Relaxed structures from a DFT study of these cases:
- Sn on In's site with added H near the interface of amorphous Al2O3 on bixbyite In2O3(001)
- Sn on In's site near the interface of amorphous Al2O3 on bixbyite In2O3(001)

They can include metastable forms and reference structures, such as a clean host or a free molecule. Learned potentials proposed many of the starting structures, and made any amorphous part.

A periodic cell (Al44HIn47O138Sn, charge +2), relaxed in r2SCAN:
231
Lattice="10.1571 0 0 0 10.1571 0 0 0 26.5713" pbc="T T T"
O 6.504 4.035 0.13
O 1.977 4.543 0.286
O 3.887 9.489 0.352
In 2.692 7.783 0.933
In 0.225 9.844 1.045
In 7.892 2.707 1.109
In 0.085 4.986 1.054
In 7.602 7.768 1.119
In 5.305 0.587 1.238
In 2.714 2.795 1.22
In 5.347 5.438 1.234
O 9.335 1.252 2.104
O 1.199 6.442 2.145
O 6.319 9.109 2.132
O 4.21 4.045 2.234
O 4.009 6.8 2.328
O 1.723 9.181 2.417
O 8.763 4.144 2.487
O 6.798 6.346 2.517
O 9.077 8.667 2.462
O 3.673 1.349 2.553
O 6.518 1.751 2.631
O 1.401 3.618 2.702
In 7.841 0.131 3.298
In 2.662 5.252 3.288
In 0.485 7.779 3.626
In 5.528 7.763 3.636
In 4.924 2.688 3.745
In 9.989 2.683 3.673
In 2.667 0.167 3.976
In 7.802 5.235 4.038
O 4.022 8.737 4.738
O 6.447 3.689 4.827
O 9.12 6.825 4.811
O 6.815 9.199 4.849
O 8.75 1.272 4.877
O 1.351 1.714 4.888
O 3.664 4.154 4.919
O 1.74 6.358 4.879
O 6.333 6.451 5.239
O 1.26 9.12 5.221
O 4.103 1.348 5.293
O 9.213 4.041 5.276
In 0.147 0.497 6.215
In 2.706 2.72 6.215
In 7.77 2.694 6.2
In 5.232 4.907 6.214
In 0.166 5.611 6.191
In 2.695 7.774 6.165
In 7.767 7.789 6.19
In 5.263 9.97 6.157
O 6.338 1.359 7.191
O 1.287 4.085 7.207
O 4.115 6.44 7.193
O 9.188 9.141 7.199
O 3.688 9.186 7.495
O 6.8 4.12 7.563
O 8.753 6.375 7.583
O 6.436 8.752 7.624
O 1.7 1.313 7.688
O 9.095 1.747 7.662
O 4.012 3.673 7.705
O 1.359 6.851 7.657
In 7.746 0.163 8.411
In 2.694 5.281 8.415
In 0.46 2.784 8.673
In 4.906 7.776 8.715
In 9.966 7.805 8.736
In 5.563 2.698 8.752
In 2.769 0.115 9.01
In 7.75 5.258 9.07
O 6.442 6.821 9.847
O 3.929 1.719 9.927
O 9.153 3.691 9.942
O 1.346 8.87 9.878
O 6.756 1.28 9.953
O 1.65 4.212 10.022
O 3.642 6.397 9.961
O 8.712 9.161 9.957
O 6.362 4.065 10.298
O 4.122 9.148 10.286
O 9.251 6.393 10.374
O 0.988 1.558 10.556
H 0.331 1.965 11.162
In 5.174 0.53 11.348
In 7.725 2.72 11.295
Sn 0.122 4.886 11.309
In 5.249 5.622 11.281
In 2.71 7.844 11.281
In 7.7 7.786 11.321
In 2.746 2.747 11.356
In 0.078 9.85 11.362
O 4.144 4.067 12.186
O 9.188 1.391 12.344
O 1.183 6.381 12.287
O 6.267 9.14 12.25
O 8.78 4.197 12.587
O 6.779 6.359 12.618
O 6.401 1.825 12.654
O 1.274 3.67 12.662
O 4.007 6.891 12.68
O 9.068 8.729 12.709
O 1.676 9.13 12.668
O 3.591 1.318 12.826
In 2.729 5.305 13.389
In 7.636 0.131 13.475
In 4.896 2.721 13.92
In 0.413 7.68 13.881
In 9.971 2.722 13.967
In 5.489 7.741 13.974
In 7.83 5.318 14.178
In 2.542 0.059 14.303
O 3.712 4.199 14.798
O 8.885 6.974 14.889
O 6.964 8.943 14.907
O 4.14 9.039 14.997
O 1.05 1.422 15.07
O 6.688 3.568 15.091
O 8.666 1.144 15.181
O 5.802 1.211 15.192
O 6.038 6.11 15.249
O 2.058 6.329 15.191
O 9.311 4.179 15.313
O 1.089 8.937 15.444
Al 7.232 2 15.802
Al 7.998 8.079 15.984
Al 4.766 0.123 16.104
Al 10.134 0.175 16.114
O 3.335 1.174 16.224
Al 6.038 4.739 16.309
Al 3.032 4.893 16.298
O 1.555 3.871 16.395
Al 1.912 2.1 16.741
Al 0.011 4.77 16.736
Al 1.665 7.288 16.698
O 9.128 9.075 16.938
O 4.61 4.074 17.1
O 0.096 6.502 17.192
O 7.483 4.86 17.4
O 7.057 7.574 17.362
O 0.631 1.083 17.533
O 7.284 2.057 17.551
O 2.842 6.116 17.605
O 5.572 9.881 17.584
O 1.459 8.502 18.024
O 9.757 3.922 18.32
O 2.447 2.795 18.447
Al 7.603 6.306 18.426
Al 9.862 8.149 18.392
Al 8 3.437 18.451
Al 4.172 3.199 18.573
Al 5.853 8.279 18.593
Al 6.499 0.804 18.725
O 4.132 7.979 18.958
Al 0.759 0.714 19.287
O 5 1.803 19.366
Al 1.095 3.597 19.364
Al 3.347 6.217 19.398
O 6.213 6.593 19.407
Al 2.602 8.721 19.359
O 8.912 6.955 19.461
O 6.818 9.402 19.604
O 9.741 9.548 19.615
O 6.92 3.921 19.722
O 4.286 4.572 19.651
O 2.462 0.277 19.754
O 7.714 1.462 20.01
O 0.309 2.203 20.178
O 1.883 4.894 20.243
O 2.101 7.329 20.295
Al 5.947 5.329 20.614
Al 8.235 9.845 20.668
Al 3.944 1.018 20.778
Al 6.506 2.578 20.925
O 4.295 6.272 21.213
Al 8.581 6.793 21.274
Al 3.707 4.25 21.428
O 3.113 2.488 21.506
Al 9.297 2.284 21.593
Al 1.671 6.176 21.646
O 5.556 1.231 21.729
O 7.319 5.687 21.744
O 5.46 3.952 21.793
O 7.91 8.383 21.803
O 3.75 9.506 21.767
O 9.178 0.551 22.017
O 10.065 6.124 22.014
O 7.782 2.963 22.099
Al 4.006 7.729 22.199
O 0.176 3.402 22.525
O 2.513 4.689 22.695
Al 1.856 2.87 22.831
O 1.506 0.986 22.946
O 2.413 7.365 22.861
Al 6.957 4.245 23.091
Al 2.947 0.005 23.202
Al 6.958 8.305 23.348
Al 0.019 0.087 23.399
Al 9.974 4.967 23.417
Al 5.747 1.196 23.477
O 5.234 7.748 23.494
O 0.128 8.583 23.954
O 6.916 10.032 23.983
O 4.123 0.936 24.119
O 6.186 2.738 24.164
O 8.449 4.676 24.177
O 6.136 5.397 24.176
O 7.966 7.383 24.439
Al 1.772 7.718 24.536
O 1.692 3.166 24.615
O 0.871 5.889 24.576
O 2.513 9.363 24.66
O 9.511 1.069 24.782
Al 4.851 6.381 24.888
Al 2.35 4.89 25.166
O 4.133 4.606 25.339
Al 7.506 5.802 25.261
Al 7.943 0.367 25.372
O 3.151 6.827 25.449
Al 9.467 7.782 25.39
Al 0.489 2.263 25.569
Al 5.294 3.285 25.575
Al 3.249 0.485 25.745
O 6.04 6.755 26.292
O 0.892 8.089 26.333
O 8.628 9.16 26.306
O 4.244 2.02 26.436
O 1.612 1.183 26.532
O 6.969 1.181 26.529
O 8.807 6.349 26.545
O 9.615 3.235 26.564

A periodic cell (Al44HIn47O138Sn, charge +2), relaxed in r2SCAN:
231
Lattice="10.1571 0 0 0 10.1571 0 0 0 26.5713" pbc="T T T"
O 6.498 4.036 0.125
O 1.975 4.552 0.275
O 3.881 9.486 0.346
In 2.684 7.782 0.928
In 0.083 4.984 1.05
In 0.217 9.839 1.045
In 7.882 2.705 1.1
In 7.596 7.763 1.118
In 5.298 0.586 1.228
In 2.707 2.8 1.208
In 5.34 5.438 1.232
O 9.319 1.245 2.094
O 1.185 6.446 2.144
O 6.31 9.107 2.126
O 4.2 4.047 2.228
O 4.001 6.802 2.325
O 1.714 9.175 2.41
O 3.664 1.349 2.537
O 8.748 4.144 2.482
O 6.788 6.347 2.521
O 9.065 8.659 2.472
O 6.51 1.749 2.622
O 1.382 3.632 2.675
In 7.825 0.126 3.296
In 2.647 5.255 3.28
In 9.976 2.686 3.648
In 0.473 7.773 3.636
In 5.514 7.768 3.634
In 4.911 2.682 3.734
In 2.657 0.167 3.961
In 7.79 5.233 4.038
O 4.007 8.735 4.744
O 1.342 1.722 4.831
O 6.431 3.69 4.812
O 9.108 6.814 4.846
O 8.738 1.276 4.864
O 3.637 4.148 4.904
O 1.729 6.353 4.88
O 6.788 9.203 4.85
O 6.318 6.447 5.24
O 1.248 9.12 5.21
O 4.09 1.348 5.278
O 9.202 4.038 5.274
In 0.149 0.522 6.183
In 2.679 2.715 6.204
In 7.759 2.684 6.181
In 5.193 4.905 6.192
In 0.168 5.584 6.204
In 2.683 7.784 6.173
In 7.736 7.788 6.186
In 5.221 9.968 6.172
O 9.162 9.16 7.14
O 6.328 1.353 7.177
O 4.103 6.444 7.197
O 1.265 4.066 7.25
O 6.761 4.101 7.519
O 3.641 9.205 7.537
O 1.7 1.289 7.583
O 1.351 6.836 7.635
O 6.414 8.748 7.626
O 9.087 1.759 7.671
O 3.997 3.674 7.688
O 8.753 6.389 7.658
In 7.738 0.171 8.388
In 2.688 5.268 8.423
In 9.991 7.887 8.644
In 0.489 2.704 8.735
In 5.545 2.679 8.734
In 4.873 7.796 8.722
In 7.675 5.219 9.003
In 2.68 0.167 9.077
O 6.474 6.814 9.835
O 6.797 1.287 9.945
O 4.002 1.732 9.917
O 9.149 3.806 9.911
O 1.324 8.762 9.907
O 8.717 9.166 9.918
O 3.66 6.388 9.964
O 1.674 4.182 10.051
O 6.364 4.058 10.28
O 4.111 9.161 10.299
O 1.228 1.39 10.356
O 9.479 6.516 10.52
H 10.014 7.097 11.091
In 5.179 0.559 11.332
In 7.753 2.715 11.275
In 5.248 5.593 11.288
In 2.733 7.849 11.295
In 7.615 7.887 11.298
In 0.116 10.009 11.322
In 2.702 2.648 11.356
Sn 0.189 4.749 11.361
O 4.114 4.036 12.166
O 1.178 6.34 12.314
O 6.238 9.172 12.271
O 9.151 1.391 12.374
O 6.404 1.846 12.636
O 8.79 4.185 12.578
O 6.799 6.376 12.589
O 9.1 8.74 12.614
O 1.303 3.619 12.72
O 4.021 6.875 12.685
O 1.679 9.134 12.669
O 3.607 1.291 12.84
In 2.75 5.282 13.4
In 7.647 0.149 13.472
In 4.905 2.716 13.904
In 0.41 7.717 13.858
In 9.966 2.686 13.984
In 5.493 7.737 13.984
In 7.849 5.325 14.164
In 2.558 0.045 14.307
O 3.756 4.2 14.808
O 8.902 6.988 14.867
O 6.992 8.938 14.886
O 4.154 9.027 15.015
O 1.062 1.399 15.08
O 6.707 3.562 15.084
O 8.678 1.141 15.199
O 5.817 1.202 15.181
O 6.068 6.105 15.234
O 2.106 6.312 15.206
O 9.33 4.186 15.297
O 1.103 8.92 15.45
Al 7.238 1.996 15.805
Al 8.013 8.077 15.979
Al 4.778 0.125 16.106
Al 10.151 0.166 16.125
O 3.35 1.173 16.228
Al 6.05 4.731 16.296
Al 3.046 4.896 16.299
O 1.571 3.862 16.387
Al 1.926 2.095 16.747
Al 0.027 4.764 16.728
Al 1.678 7.28 16.694
O 9.139 9.068 16.941
O 4.628 4.078 17.107
O 0.105 6.496 17.181
O 7.493 4.859 17.393
O 7.062 7.572 17.352
O 0.645 1.079 17.541
O 7.289 2.057 17.553
O 2.848 6.106 17.618
O 5.588 9.882 17.582
O 1.468 8.495 18.022
O 9.768 3.918 18.313
O 2.458 2.796 18.448
Al 8.009 3.439 18.447
Al 7.608 6.305 18.418
Al 9.874 8.142 18.393
Al 4.183 3.201 18.573
Al 5.861 8.278 18.59
Al 6.508 0.804 18.728
O 4.14 7.982 18.958
Al 0.765 0.711 19.293
O 5.009 1.802 19.366
Al 1.104 3.595 19.365
Al 3.356 6.216 19.401
O 6.219 6.591 19.401
Al 2.609 8.719 19.358
O 8.917 6.95 19.454
O 6.827 9.399 19.601
O 9.749 9.542 19.617
O 6.928 3.919 19.72
O 4.294 4.571 19.654
O 2.468 0.275 19.754
O 7.721 1.459 20.013
O 0.314 2.202 20.178
O 1.891 4.889 20.251
O 2.106 7.327 20.294
Al 5.951 5.326 20.61
Al 8.241 9.841 20.668
Al 3.948 1.018 20.778
Al 6.51 2.575 20.923
O 4.3 6.273 21.212
Al 8.582 6.79 21.268
Al 3.709 4.249 21.43
O 3.116 2.486 21.507
Al 9.297 2.282 21.59
Al 1.673 6.175 21.645
O 5.558 1.229 21.727
O 7.321 5.685 21.741
O 5.464 3.95 21.791
O 7.912 8.379 21.801
O 3.751 9.504 21.765
O 9.181 0.548 22.016
O 10.066 6.122 22.008
O 7.783 2.961 22.099
Al 4.006 7.729 22.197
O 0.176 3.402 22.521
O 2.518 4.687 22.702
Al 1.856 2.868 22.829
O 1.505 0.985 22.942
O 2.413 7.364 22.858
Al 6.955 4.242 23.088
Al 2.946 0.003 23.198
Al 6.958 8.301 23.344
Al 0.019 0.085 23.398
Al 9.97 4.966 23.412
Al 5.747 1.192 23.476
O 5.234 7.747 23.492
O 0.123 8.58 23.951
O 6.916 10.028 23.978
O 4.122 0.932 24.116
O 6.184 2.737 24.161
O 8.446 4.673 24.175
O 6.133 5.396 24.172
O 7.963 7.38 24.438
Al 1.768 7.718 24.532
O 1.688 3.162 24.613
O 0.866 5.89 24.569
O 2.505 9.364 24.656
O 9.508 1.065 24.78
Al 4.848 6.38 24.884
Al 2.348 4.89 25.153
O 4.13 4.607 25.332
Al 7.503 5.799 25.259
Al 7.94 0.362 25.369
O 3.149 6.829 25.443
Al 9.464 7.778 25.387
Al 0.484 2.261 25.566
Al 5.289 3.285 25.568
Al 3.242 0.485 25.741
O 6.036 6.753 26.29
O 0.888 8.086 26.329
O 8.624 9.156 26.306
O 4.238 2.021 26.428
O 1.606 1.182 26.529
O 6.962 1.179 26.52
O 8.802 6.347 26.544
O 9.61 3.233 26.562

A periodic cell (Al44HIn47O138Sn, charge +2), relaxed in r2SCAN:
231
Lattice="10.1571 0 0 0 10.1571 0 0 0 26.5713" pbc="T T T"
O 6.509 4.045 0.118
O 1.983 4.543 0.285
O 3.893 9.489 0.346
In 2.694 7.785 0.935
In 0.225 9.844 1.049
In 7.892 2.709 1.104
In 0.093 4.984 1.063
In 7.607 7.768 1.126
In 5.307 0.588 1.235
In 2.718 2.798 1.224
In 5.353 5.443 1.242
O 9.329 1.252 2.094
O 1.204 6.447 2.143
O 6.32 9.111 2.131
O 4.215 4.047 2.232
O 4.013 6.805 2.331
O 1.727 9.18 2.409
O 3.678 1.35 2.543
O 8.758 4.144 2.482
O 6.8 6.35 2.521
O 9.079 8.668 2.466
O 6.521 1.756 2.624
O 1.393 3.635 2.688
In 7.837 0.132 3.303
In 2.664 5.257 3.292
In 0.487 7.774 3.631
In 5.526 7.769 3.644
In 4.929 2.687 3.745
In 9.987 2.683 3.66
In 2.671 0.166 3.967
In 7.803 5.234 4.041
O 1.352 1.712 4.836
O 6.449 3.69 4.831
O 9.121 6.816 4.812
O 4.018 8.737 4.751
O 8.749 1.274 4.872
O 3.662 4.154 4.911
O 1.743 6.357 4.884
O 6.804 9.204 4.853
O 6.332 6.449 5.236
O 1.259 9.117 5.206
O 4.105 1.349 5.279
O 9.215 4.037 5.27
In 0.157 0.5 6.193
In 2.692 2.716 6.197
In 7.78 2.695 6.203
In 5.227 4.91 6.211
In 0.172 5.592 6.199
In 2.686 7.789 6.184
In 7.764 7.787 6.181
In 5.237 9.971 6.176
O 6.34 1.361 7.181
O 1.273 4.058 7.234
O 4.119 6.451 7.192
O 9.194 9.132 7.176
O 3.656 9.209 7.54
O 1.72 1.287 7.581
O 6.799 4.117 7.568
O 8.749 6.379 7.581
O 1.354 6.832 7.647
O 6.427 8.745 7.621
O 9.101 1.74 7.665
O 4.017 3.676 7.684
In 7.755 0.152 8.372
In 2.701 5.272 8.392
In 0.507 2.688 8.721
In 5.56 2.692 8.741
In 4.882 7.802 8.725
In 9.972 7.811 8.728
In 2.689 0.167 9.076
In 7.75 5.263 9.055
O 6.776 1.245 9.93
O 4.007 1.744 9.932
O 9.188 3.682 9.943
O 6.434 6.83 9.861
O 1.331 8.778 9.895
O 8.728 9.2 9.944
O 1.694 4.209 10.018
O 3.642 6.39 9.955
O 6.403 4.059 10.317
O 4.1 9.157 10.308
O 1.236 1.387 10.361
O 9.247 6.393 10.364
In 7.768 2.633 11.208
Sn 0.189 4.9 11.225
In 5.174 0.528 11.328
In 2.666 2.663 11.345
In 5.223 5.598 11.258
In 2.703 7.838 11.275
In 7.711 7.836 11.288
In 0.123 10.006 11.309
H 7.934 5.114 12.116
O 4.074 4.043 12.154
O 1.194 6.382 12.283
O 6.261 9.127 12.264
O 9.163 1.463 12.405
O 8.617 4.454 12.438
O 6.408 1.834 12.622
O 6.852 6.292 12.589
O 1.164 3.683 12.659
O 4.032 6.873 12.677
O 9.087 8.815 12.655
O 1.679 9.148 12.669
O 3.586 1.305 12.845
In 2.725 5.29 13.382
In 7.635 0.147 13.47
In 0.393 7.737 13.811
In 4.899 2.719 13.876
In 10.032 2.635 14.012
In 5.49 7.747 13.964
In 2.571 0.024 14.304
In 7.822 5.363 14.346
O 3.731 4.185 14.789
O 8.899 7.034 14.887
O 6.968 8.947 14.903
O 4.157 9.021 15.015
O 1.087 1.362 15.102
O 6.698 3.57 15.105
O 8.686 1.141 15.209
O 5.811 1.207 15.168
O 9.36 4.184 15.243
O 2.088 6.28 15.204
O 6.005 6.107 15.268
O 1.098 8.887 15.452
Al 7.232 1.988 15.803
Al 8.007 8.119 16
Al 0.01 0.144 16.143
Al 4.789 0.118 16.104
O 3.36 1.154 16.255
Al 6 4.719 16.324
Al 3.021 4.885 16.282
O 1.561 3.826 16.379
Al 0.034 4.744 16.72
Al 1.652 7.27 16.679
Al 1.941 2.07 16.774
O 9.138 9.079 16.968
O 4.587 4.053 17.109
O 0.087 6.471 17.172
O 7.481 4.849 17.379
O 7.071 7.566 17.356
O 7.274 2.05 17.55
O 0.649 1.063 17.555
O 2.825 6.09 17.609
O 5.601 9.868 17.576
O 1.456 8.475 18.025
O 9.755 3.897 18.294
Al 7.997 3.423 18.447
Al 7.616 6.294 18.417
Al 9.869 8.143 18.415
O 2.442 2.785 18.461
Al 4.165 3.185 18.587
Al 5.859 8.265 18.593
Al 6.5 0.793 18.731
O 4.135 7.967 18.942
Al 0.764 0.707 19.312
O 4.998 1.787 19.365
Al 1.088 3.594 19.365
Al 3.325 6.197 19.396
O 6.22 6.58 19.392
Al 2.61 8.711 19.35
O 8.918 6.943 19.461
O 6.819 9.39 19.61
O 9.747 9.539 19.634
O 6.919 3.918 19.714
O 4.28 4.561 19.659
O 2.467 0.265 19.757
O 7.714 1.456 20.005
O 0.307 2.203 20.184
O 1.865 4.907 20.222
O 2.109 7.331 20.302
Al 5.95 5.331 20.614
Al 8.233 9.841 20.678
Al 3.952 1.008 20.786
Al 6.515 2.575 20.926
O 4.305 6.269 21.212
Al 8.585 6.789 21.28
Al 3.725 4.242 21.439
O 3.122 2.483 21.507
Al 9.306 2.283 21.608
Al 1.673 6.173 21.649
O 5.566 1.229 21.729
O 7.322 5.683 21.738
O 5.472 3.948 21.792
O 7.912 8.378 21.807
O 3.757 9.503 21.769
O 9.179 0.55 22.022
O 10.068 6.121 22.017
O 7.79 2.966 22.096
Al 4.009 7.724 22.2
O 0.182 3.402 22.53
O 2.514 4.687 22.677
Al 1.862 2.868 22.831
O 1.508 0.983 22.938
O 2.418 7.362 22.863
Al 6.962 4.244 23.094
Al 2.949 0.001 23.202
Al 0.023 0.083 23.403
Al 9.977 4.966 23.423
Al 6.96 8.301 23.354
Al 5.751 1.193 23.48
O 5.236 7.748 23.494
O 0.128 8.578 23.953
O 6.921 10.03 23.983
O 4.125 0.935 24.115
O 6.189 2.739 24.16
O 8.45 4.673 24.179
O 6.14 5.4 24.171
O 7.968 7.378 24.441
Al 1.774 7.718 24.541
O 1.7 3.165 24.613
O 0.878 5.885 24.574
O 2.51 9.365 24.66
O 9.516 1.069 24.781
Al 4.853 6.379 24.889
Al 2.354 4.891 25.171
O 4.134 4.605 25.321
Al 7.506 5.797 25.27
Al 7.948 0.367 25.373
Al 9.467 7.781 25.394
O 3.155 6.827 25.451
Al 0.495 2.265 25.571
Al 5.296 3.287 25.571
Al 3.25 0.488 25.746
O 6.041 6.753 26.292
O 0.894 8.086 26.329
O 8.63 9.16 26.307
O 4.246 2.024 26.431
O 1.615 1.185 26.531
O 6.967 1.187 26.519
O 8.81 6.349 26.548
O 9.619 3.239 26.56

A periodic cell (Al44HIn47O138Sn, charge +2), relaxed in r2SCAN:
231
Lattice="10.1571 0 0 0 10.1571 0 0 0 26.5713" pbc="T T T"
O 6.502 4.036 0.126
O 1.979 4.55 0.273
O 3.888 9.487 0.344
In 2.693 7.78 0.924
In 0.089 4.984 1.045
In 0.22 9.839 1.037
In 7.888 2.705 1.099
In 7.596 7.765 1.112
In 5.303 0.588 1.227
In 2.713 2.803 1.208
In 5.342 5.439 1.232
O 9.325 1.246 2.091
O 1.198 6.439 2.143
O 6.313 9.108 2.126
O 4.206 4.05 2.237
O 4.006 6.803 2.329
O 1.72 9.173 2.399
O 3.67 1.354 2.534
O 8.758 4.142 2.48
O 6.793 6.347 2.513
O 9.07 8.662 2.459
O 6.513 1.753 2.622
O 1.394 3.628 2.684
In 7.829 0.127 3.29
In 2.656 5.253 3.291
In 0.476 7.767 3.617
In 5.522 7.768 3.635
In 4.919 2.684 3.736
In 9.982 2.682 3.65
In 2.66 0.17 3.946
In 7.803 5.235 4.028
O 4.012 8.746 4.736
O 1.341 1.714 4.839
O 6.444 3.689 4.817
O 9.115 6.815 4.812
O 6.799 9.203 4.849
O 8.736 1.275 4.86
O 3.65 4.153 4.926
O 1.736 6.346 4.894
O 6.336 6.448 5.229
O 1.246 9.117 5.181
O 4.096 1.347 5.271
O 9.214 4.032 5.277
In 0.132 0.482 6.17
In 2.689 2.699 6.2
In 7.758 2.688 6.192
In 5.244 4.905 6.199
In 0.149 5.594 6.202
In 2.676 7.816 6.158
In 7.758 7.79 6.184
In 5.234 9.973 6.17
O 6.319 1.365 7.188
O 4.142 6.482 7.16
O 9.186 9.127 7.177
O 1.249 4.048 7.305
O 3.648 9.212 7.533
O 1.701 1.27 7.568
O 9.066 1.717 7.64
O 6.805 4.123 7.566
O 8.75 6.381 7.594
O 1.345 6.854 7.621
O 6.417 8.748 7.616
O 4.016 3.681 7.679
In 2.718 5.314 8.254
In 7.732 0.146 8.391
In 0.446 2.625 8.694
In 4.877 7.809 8.731
In 9.962 7.81 8.746
In 5.57 2.706 8.763
In 2.694 0.176 9.075
In 7.755 5.268 9.077
O 6.8 1.286 9.943
O 4.001 1.749 9.944
O 6.405 6.828 9.851
O 1.326 8.799 9.894
O 8.717 9.186 9.938
O 9.275 3.697 9.957
O 3.587 6.335 9.964
O 1.779 4.47 10.18
O 1.237 1.442 10.342
O 6.42 4.067 10.31
O 4.099 9.152 10.297
O 9.212 6.387 10.399
H 2.482 5.085 10.508
In 5.201 0.536 11.326
In 7.777 2.691 11.283
In 5.258 5.6 11.294
In 7.699 7.815 11.309
In 2.694 7.867 11.299
In 0.104 10.011 11.314
In 2.677 2.595 11.436
Sn 0.052 4.903 11.397
O 4.067 4.052 12.133
O 6.263 9.144 12.248
O 1.157 6.385 12.333
O 9.162 1.395 12.38
O 6.399 1.836 12.638
O 8.729 4.19 12.608
O 6.779 6.373 12.62
O 9.081 8.789 12.649
O 1.244 3.668 12.675
O 3.998 6.877 12.668
O 1.668 9.178 12.661
O 3.613 1.279 12.866
In 2.722 5.291 13.408
In 7.639 0.136 13.47
In 0.37 7.753 13.833
In 4.913 2.712 13.913
In 9.963 2.698 13.977
In 5.489 7.735 13.967
In 7.824 5.325 14.197
In 2.549 0.036 14.328
O 3.728 4.171 14.793
O 8.887 6.992 14.871
O 6.969 8.941 14.899
O 4.151 9.019 15.012
O 1.058 1.408 15.079
O 6.698 3.56 15.099
O 8.673 1.137 15.2
O 5.811 1.202 15.191
O 2.135 6.296 15.228
O 9.325 4.184 15.306
O 6.034 6.101 15.251
O 1.089 8.916 15.441
Al 7.236 1.99 15.81
Al 8.001 8.084 15.982
Al 4.779 0.112 16.107
Al 10.139 0.171 16.122
O 3.342 1.153 16.237
Al 6.041 4.729 16.312
Al 3.043 4.893 16.296
O 1.569 3.857 16.395
Al 1.923 2.09 16.747
Al 0.027 4.758 16.734
Al 1.678 7.267 16.699
O 9.133 9.069 16.942
O 4.615 4.067 17.103
O 0.102 6.492 17.18
O 7.488 4.854 17.401
O 7.061 7.568 17.358
O 0.639 1.075 17.54
O 7.289 2.052 17.558
O 2.842 6.093 17.632
O 5.587 9.875 17.585
O 1.467 8.49 18.019
O 9.767 3.917 18.321
Al 7.609 6.302 18.422
Al 9.871 8.141 18.39
O 2.453 2.787 18.454
Al 8.008 3.434 18.452
Al 4.177 3.194 18.576
Al 5.86 8.274 18.593
Al 6.506 0.799 18.73
O 4.14 7.976 18.961
Al 0.766 0.708 19.292
O 5.007 1.797 19.367
Al 1.104 3.591 19.369
Al 3.358 6.211 19.405
O 6.22 6.587 19.406
Al 2.607 8.713 19.356
O 8.919 6.948 19.456
O 6.826 9.395 19.605
O 9.75 9.539 19.617
O 6.928 3.914 19.725
O 4.295 4.564 19.656
O 2.467 0.268 19.756
O 7.721 1.454 20.016
O 0.314 2.197 20.181
O 1.893 4.88 20.262
O 2.106 7.322 20.296
Al 5.952 5.321 20.613
Al 8.242 9.838 20.669
Al 3.948 1.013 20.777
Al 6.51 2.571 20.925
O 4.3 6.268 21.213
Al 8.584 6.786 21.27
Al 3.709 4.244 21.432
O 3.117 2.482 21.508
Al 9.299 2.278 21.592
Al 1.674 6.172 21.647
O 5.558 1.226 21.728
O 7.323 5.681 21.743
O 5.464 3.946 21.795
O 7.915 8.375 21.802
O 3.753 9.501 21.767
O 9.182 0.544 22.018
O 10.067 6.118 22.01
O 7.785 2.957 22.102
Al 4.008 7.726 22.197
O 0.179 3.397 22.523
O 2.522 4.683 22.71
Al 1.858 2.863 22.83
O 1.507 0.981 22.942
O 2.416 7.361 22.86
Al 6.957 4.239 23.089
Al 2.948 0 23.199
Al 6.96 8.298 23.344
Al 0.022 0.081 23.398
Al 9.972 4.962 23.413
Al 5.748 1.19 23.476
O 5.236 7.743 23.491
O 0.127 8.576 23.95
O 6.917 10.026 23.979
O 4.123 0.93 24.117
O 6.187 2.733 24.163
O 8.448 4.669 24.177
O 6.136 5.391 24.174
O 7.965 7.375 24.437
Al 1.771 7.716 24.533
O 1.693 3.156 24.614
O 0.868 5.886 24.571
O 2.507 9.362 24.658
O 9.511 1.062 24.78
Al 4.851 6.379 24.883
Al 2.351 4.884 25.148
O 4.133 4.606 25.335
Al 7.506 5.795 25.259
Al 7.943 0.36 25.367
O 3.153 6.828 25.444
Al 9.467 7.774 25.385
Al 0.488 2.258 25.566
Al 5.293 3.286 25.568
Al 3.246 0.484 25.741
O 6.039 6.753 26.289
O 0.89 8.081 26.328
O 8.627 9.153 26.301
O 4.243 2.022 26.429
O 1.61 1.181 26.53
O 6.968 1.177 26.521
O 8.806 6.344 26.544
O 9.615 3.232 26.56
